Orthorhombic CsNaAuBi from first principles

CsNaAuBi was derived from Cs2AuBi (Cmcm; itself a constructed crystal) by replacing 50% of the Cs by K in an ordered pattern, then replacing K by Na.

Method
r2SCAN: meta-GGA DFT (our DFT code), gave the structure
G0W0@r2SCAN: many-body GW (VASP), at the r2SCAN geometry

Computing times, on virtual CPUs of a shared AMD EPYC server
Method | k-points | One run
r2SCAN (our DFT code) | 4×4×4 | 66 s on 1 CPU
r2SCAN+D3(BJ) (GPAW) | 4×4×4 | not given
CAM-B3LYP (VASP) | 2×2×2 | not given
HSE06 (our DFT code) | 2×2×2 | 42 s on 1 CPU
G0W0@r2SCAN (VASP) | 2×2×3 | not given
evGW0@PBEsol (VASP) | 2×2×3 | not given
One run is the wall time to compute the 8-atom cell from scratch, at fixed geometry with those k-points, plus any analysis of its bands, orbitals and charges, which differs between methods.

The cell's proportions changed by 26% as it relaxed. The G0W0@r2SCAN gap is rough, as its basis and k-mesh aren't fully converged. Spin-orbit coupling is left out of the properties listed below, though the crystal holds Bi.

Properties
Property | r2SCAN | G0W0@r2SCAN
Band gap (eV) | 0.71 | 1.00
Formation energy (eV/atom) | −0.436 | n/a
Volume per atom (Å³) | 39.07 | n/a

In r2SCAN the gap is nearly direct; the valence edge is mainly Bi p. The self-consistent evGW0@PBEsol in the program VASP gives a band gap of 0.95 eV. CAM-B3LYP typically makes a semiconductor's gap 2.5 eV too wide. The hybrid CAM-B3LYP in the program VASP disagrees on the band gap, giving 2.98 eV. GAM typically makes a semiconductor's gap 0.7 eV too narrow. GAM in the program VASP disagrees on the band gap, giving 0.29 eV.

Stability
At 0 K, r2SCAN finds a vibration that is very soft or unstable, though PBEsol in our DFT code finds no imaginary vibration at the zone centre.

Structure
The crystal is orthorhombic (Ama2). Its primitive cell in JSON:
{"lattice_angstrom": [[6.4075, -3.878, 0.0], [6.4075, 3.878, 0.0], [0.0, 0.0, 6.2899]], "species": ["Cs", "Cs", "Na", "Na", "Au", "Au", "Bi", "Bi"], "fractional": [[0.8898, 0.4586, 0.25], [0.4586, 0.8898, 0.75], [0.2107, 0.5699, 0.75], [0.5699, 0.2107, 0.25], [0.9554, 0.9554, 0.0], [0.9554, 0.9554, 0.5], [0.2687, 0.6916, 0.25], [0.6916, 0.2687, 0.75]]}